Relaxed structures: Pm-3m TmAu(110) on F-43m AlSb(110)

3 cells of TmAu(110) on 2 of AlSb(110), with [1-11] along [001]; the film is strained by +1.4% and +1.4% in the plane and −1.3% along its normal. The learned potential PET-MAD placed the film on the substrate, for up to three pairs of terminations. DFT then relaxed up to 6 Å on each side of the interface, with the rest of the substrate held and the rest of the film rigid, and the same atoms of each slab alone.

The interface (22 Al, 15 Au, 22 Sb and 15 Tm atoms), relaxed in r2SCAN+rVV10:
74
Lattice="0 6.1652 0 -8.7189 0 0 0 0 48" pbc="T T F"
Sb -6.543 1.735 6.673
Sb -2.184 1.735 6.673
Al -4.366 0.486 7.483
Al -0.007 0.486 7.483
Al -6.537 3.056 9.001
Al -2.177 3.056 9.001
Sb -8.717 4.606 9.139
Sb -4.357 4.606 9.139
Al -4.36 0.02 11.299
Al -0.001 0.02 11.299
Sb -6.538 1.57 11.254
Sb -2.178 1.57 11.254
Al -6.539 3.083 13.456
Al -2.18 3.083 13.456
Sb -4.359 4.624 13.456
Sb 0 4.624 13.456
Al -4.359 0 15.636
Al 0 0 15.636
Sb -6.539 1.541 15.636
Sb -2.18 1.541 15.636
Al -6.539 3.083 17.815
Al -2.18 3.083 17.815
Sb -4.359 4.624 17.815
Sb 0 4.624 17.815
Al -4.359 0 19.995
Al 0 0 19.995
Sb -6.539 1.541 19.995
Sb -2.18 1.541 19.995
Al -6.539 3.083 22.175
Al -2.18 3.083 22.175
Sb -4.359 4.624 22.175
Sb 0 4.624 22.175
Sb -6.558 1.504 24.318
Al -4.348 0.01 24.356
Sb -2.175 1.548 24.365
Al -0.024 6.135 24.373
Al -6.538 3.101 26.43
Sb -4.358 4.615 26.53
Al -2.19 3.055 26.57
Sb -0.013 4.619 26.583
Sb -6.547 1.635 28.636
Sb -2.295 1.501 28.768
Al -8.677 6.139 28.818
Al -4.544 5.83 28.892
Tm -7.694 3.681 30.881
Tm -4.686 1.821 31.067
Tm -1.92 5.683 31.114
Au -4.798 4.826 31.244
Au -7.724 0.478 31.321
Au -1.817 2.734 31.329
Au -6.272 2.853 33.347
Au -3.339 0.635 33.482
Au -0.343 4.658 33.529
Tm -0.376 1.662 33.584
Tm -3.302 3.721 33.623
Tm -6.201 5.808 33.595
Au -7.639 0.642 35.987
Tm -4.733 1.67 35.987
Au -1.827 2.697 35.987
Tm -7.639 3.725 35.987
Au -4.733 4.752 35.987
Tm -1.827 5.78 35.987
Tm -0.382 1.667 38.508
Tm -3.288 3.723 38.508
Tm -6.194 5.778 38.508
Au -3.292 0.643 38.671
Au -6.199 2.698 38.671
Au -0.386 4.753 38.671
Au -7.652 0.643 40.857
Au -1.839 2.699 40.857
Au -4.746 4.754 40.857
Tm -4.742 1.673 41.13
Tm -7.648 3.728 41.13
Tm -1.835 5.783 41.13

The strained slab of Pm-3m TmAu(110) alone (15 Au and 15 Tm atoms), relaxed in r2SCAN+rVV10:
30
Lattice="0 6.1652 0 -8.7189 0 0 0 0 24" pbc="T T F"
Tm -4.737 1.626 7.108
Tm -7.644 3.681 7.108
Tm -1.831 5.736 7.109
Au -7.644 0.598 7.308
Au -1.832 2.652 7.308
Au -4.738 4.708 7.308
Au -3.289 0.599 9.521
Au -6.194 2.655 9.521
Au -0.381 4.708 9.522
Tm -0.378 1.626 9.583
Tm -3.284 3.681 9.583
Tm -6.191 5.736 9.583
Au -7.64 0.598 11.988
Tm -4.733 1.625 11.988
Au -1.827 2.653 11.988
Tm -7.64 3.68 11.988
Au -4.733 4.708 11.988
Tm -1.827 5.735 11.988
Tm -0.382 1.623 14.509
Tm -3.288 3.678 14.509
Tm -6.195 5.733 14.509
Au -3.293 0.598 14.672
Au -6.199 2.654 14.672
Au -0.386 4.708 14.672
Au -7.652 0.599 16.858
Au -1.84 2.654 16.858
Au -4.746 4.709 16.858
Tm -4.742 1.629 17.131
Tm -7.649 3.684 17.131
Tm -1.836 5.739 17.131
